Relaxed structures from a DFT study of a neutral C atom on Ge's site in clean Ge(001)-2×1, strained by −3.0% in its plane

They can include metastable forms and reference structures, such as a clean host or a free molecule. Learned potentials proposed many of the starting structures, and made any amorphous part.

A slab (CGe111H16), relaxed in r2SCAN+rVV10 with the first 32 atoms held:
128
Lattice="10.975 0 0 0 10.975 0 0 0 32.5" pbc="T T F"
H 3.304 0.56 6
H 8.791 0.56 6
H 4.928 2.184 6
H 10.415 2.184 6
H 0.56 3.304 6
H 6.047 3.304 6
H 2.184 4.928 6
H 7.671 4.928 6
H 3.304 6.047 6
H 8.791 6.047 6
H 4.928 7.671 6
H 10.415 7.671 6
H 0.56 8.791 6
H 6.047 8.791 6
H 2.184 10.415 6
H 7.671 10.415 6
Ge 4.116 1.372 7.026
Ge 9.603 1.372 7.026
Ge 1.372 4.116 7.026
Ge 6.859 4.116 7.026
Ge 4.116 6.859 7.026
Ge 9.603 6.859 7.026
Ge 1.372 9.603 7.026
Ge 6.859 9.603 7.026
Ge 0 0 8.47
Ge 5.487 0 8.47
Ge 2.744 2.744 8.47
Ge 8.231 2.744 8.47
Ge 0 5.487 8.47
Ge 5.487 5.487 8.47
Ge 2.744 8.231 8.47
Ge 8.231 8.231 8.47
Ge 1.37 1.37 9.89
Ge 6.847 1.409 9.923
Ge 4.114 4.114 9.9
Ge 9.565 4.128 9.918
Ge 1.409 6.847 9.923
Ge 6.861 6.862 9.894
Ge 4.127 9.566 9.918
Ge 9.605 9.605 9.896
Ge 8.226 0.009 11.321
Ge 10.967 2.75 11.309
Ge 0.009 8.226 11.32
Ge 2.749 10.967 11.309
Ge 5.485 2.809 11.392
Ge 2.809 5.485 11.392
Ge 8.165 5.489 11.381
Ge 5.489 8.165 11.381
Ge 4.11 1.365 12.744
Ge 9.573 1.412 12.746
Ge 1.365 4.11 12.745
Ge 9.602 6.855 12.743
Ge 1.411 9.573 12.746
Ge 6.856 9.602 12.743
Ge 6.678 4.306 12.946
Ge 4.306 6.679 12.946
Ge 0.005 0.006 14.166
Ge 2.794 2.793 14.167
Ge 8.183 2.814 14.19
C 5.489 5.49 14.163
Ge 10.97 5.483 14.182
Ge 2.814 8.184 14.19
Ge 8.163 8.162 14.163
Ge 5.483 10.971 14.182
Ge 4.305 4.306 15.376
Ge 6.664 6.662 15.41
Ge 1.398 1.395 15.619
Ge 6.866 1.375 15.595
Ge 9.61 4.114 15.638
Ge 1.373 6.868 15.595
Ge 4.117 9.609 15.638
Ge 9.57 9.572 15.573
Ge 5.492 2.825 16.934
Ge 2.818 5.49 16.933
Ge 8.152 5.481 16.991
Ge 5.483 8.15 16.99
Ge 10.967 8.241 17.008
Ge 8.234 10.966 17.008
Ge 2.739 0.006 17.071
Ge 0.008 2.736 17.07
Ge 4.136 1.449 18.416
Ge 1.449 4.132 18.419
Ge 9.568 6.883 18.414
Ge 6.882 9.564 18.417
Ge 9.585 1.341 18.476
Ge 6.844 4.087 18.475
Ge 4.088 6.838 18.47
Ge 1.347 9.584 18.481
Ge 5.503 0.016 19.826
Ge 0.014 5.504 19.826
Ge 8.182 2.681 19.917
Ge 2.805 2.802 19.914
Ge 5.469 5.471 19.902
Ge 2.688 8.176 19.916
Ge 8.282 8.279 19.911
Ge 10.958 10.959 19.92
Ge 9.598 4.113 21.222
Ge 4.091 9.619 21.222
Ge 1.383 1.406 21.255
Ge 6.864 6.887 21.253
Ge 6.831 1.314 21.415
Ge 4.149 4.138 21.445
Ge 1.325 6.819 21.415
Ge 9.629 9.618 21.445
Ge 2.733 0.009 22.672
Ge 10.972 2.773 22.675
Ge 8.23 5.491 22.659
Ge 5.478 8.268 22.662
Ge 5.494 2.719 22.9
Ge 2.735 5.482 22.901
Ge 0.002 8.215 22.912
Ge 8.231 10.966 22.914
Ge 3.99 1.389 24.281
Ge 9.572 1.511 24.27
Ge 1.446 3.957 24.3
Ge 7.028 4.034 24.266
Ge 9.473 6.872 24.28
Ge 4.076 7.004 24.256
Ge 6.93 9.439 24.299
Ge 1.534 9.528 24.282
Ge 0.708 0.67 25.081
Ge 10.305 4.768 25.105
Ge 6.186 6.148 25.059
Ge 4.817 10.255 25.104
Ge 2.386 2.334 25.948
Ge 7.857 7.805 25.941
Ge 8.62 3.099 25.95
Ge 3.136 8.583 25.951

A slab (CGe111H16), relaxed in r2SCAN+rVV10 with the first 32 atoms held:
128
Lattice="10.975 0 0 0 10.975 0 0 0 32.5" pbc="T T F"
H 3.304 0.56 6
H 8.791 0.56 6
H 4.928 2.184 6
H 10.415 2.184 6
H 0.56 3.304 6
H 6.047 3.304 6
H 2.184 4.928 6
H 7.671 4.928 6
H 3.304 6.047 6
H 8.791 6.047 6
H 4.928 7.671 6
H 10.415 7.671 6
H 0.56 8.791 6
H 6.047 8.791 6
H 2.184 10.415 6
H 7.671 10.415 6
Ge 4.116 1.372 7.026
Ge 9.603 1.372 7.026
Ge 1.372 4.116 7.026
Ge 6.859 4.116 7.026
Ge 4.116 6.859 7.026
Ge 9.603 6.859 7.026
Ge 1.372 9.603 7.026
Ge 6.859 9.603 7.026
Ge 0 0 8.47
Ge 5.487 0 8.47
Ge 2.744 2.744 8.47
Ge 8.231 2.744 8.47
Ge 0 5.487 8.47
Ge 5.487 5.487 8.47
Ge 2.744 8.231 8.47
Ge 8.231 8.231 8.47
Ge 1.37 1.37 9.89
Ge 6.848 1.409 9.923
Ge 4.114 4.114 9.9
Ge 9.565 4.128 9.918
Ge 1.409 6.848 9.923
Ge 6.861 6.861 9.893
Ge 4.128 9.566 9.918
Ge 9.605 9.605 9.896
Ge 8.226 0.009 11.32
Ge 10.966 2.749 11.309
Ge 0.009 8.226 11.32
Ge 2.75 10.968 11.309
Ge 5.486 2.809 11.392
Ge 2.809 5.485 11.392
Ge 8.165 5.49 11.382
Ge 5.489 8.165 11.381
Ge 4.11 1.365 12.745
Ge 9.573 1.411 12.746
Ge 1.364 4.11 12.744
Ge 9.603 6.856 12.744
Ge 1.412 9.574 12.745
Ge 6.855 9.602 12.742
Ge 6.678 4.307 12.946
Ge 4.306 6.678 12.947
Ge 0.012 0.011 14.167
Ge 2.8 2.801 14.167
Ge 8.176 2.808 14.19
C 5.494 5.495 14.164
Ge 10.963 5.475 14.182
Ge 2.806 8.177 14.19
Ge 8.168 8.17 14.163
Ge 5.476 10.963 14.182
Ge 4.309 4.313 15.378
Ge 6.671 6.669 15.409
Ge 1.407 1.403 15.619
Ge 6.857 1.368 15.594
Ge 9.602 4.104 15.638
Ge 1.364 6.861 15.594
Ge 4.108 9.599 15.638
Ge 9.576 9.581 15.575
Ge 5.487 2.82 16.934
Ge 2.821 5.499 16.934
Ge 8.152 5.48 16.991
Ge 5.485 8.15 16.991
Ge 10.961 8.237 17.009
Ge 8.238 10.974 17.009
Ge 2.739 0.005 17.07
Ge 0.011 2.737 17.071
Ge 4.139 1.441 18.42
Ge 1.45 4.139 18.414
Ge 9.57 6.874 18.42
Ge 6.883 9.571 18.413
Ge 9.594 1.342 18.483
Ge 6.839 4.088 18.469
Ge 4.096 6.839 18.476
Ge 1.341 9.585 18.476
Ge 5.546 0.049 19.841
Ge 0.056 5.538 19.841
Ge 8.218 2.726 19.906
Ge 2.766 2.768 19.899
Ge 5.437 5.429 19.915
Ge 2.724 8.22 19.905
Ge 8.242 8.244 19.901
Ge 10.925 10.917 19.932
Ge 9.626 4.156 21.228
Ge 4.119 9.663 21.226
Ge 1.343 1.381 21.252
Ge 6.822 6.859 21.255
Ge 6.89 1.365 21.415
Ge 4.1 4.08 21.443
Ge 1.384 6.871 21.414
Ge 9.581 9.561 21.446
Ge 2.742 0.04 22.675
Ge 10.949 2.763 22.676
Ge 8.238 5.521 22.665
Ge 5.455 8.261 22.664
Ge 5.503 2.718 22.899
Ge 2.738 5.476 22.899
Ge 0.012 8.214 22.913
Ge 8.234 10.959 22.913
Ge 6.862 4.227 24.247
Ge 4.211 1.202 24.306
Ge 9.773 1.284 24.287
Ge 1.251 4.127 24.281
Ge 9.696 6.686 24.306
Ge 4.275 6.778 24.272
Ge 6.734 9.611 24.279
Ge 1.37 9.725 24.261
Ge 2.092 2.018 25.093
Ge 8.962 3.398 25.092
Ge 7.571 7.498 25.082
Ge 3.472 8.888 25.091
Ge 0.417 0.34 25.939
Ge 5.894 5.819 25.913
Ge 10.632 5.068 25.961
Ge 5.144 10.556 25.961
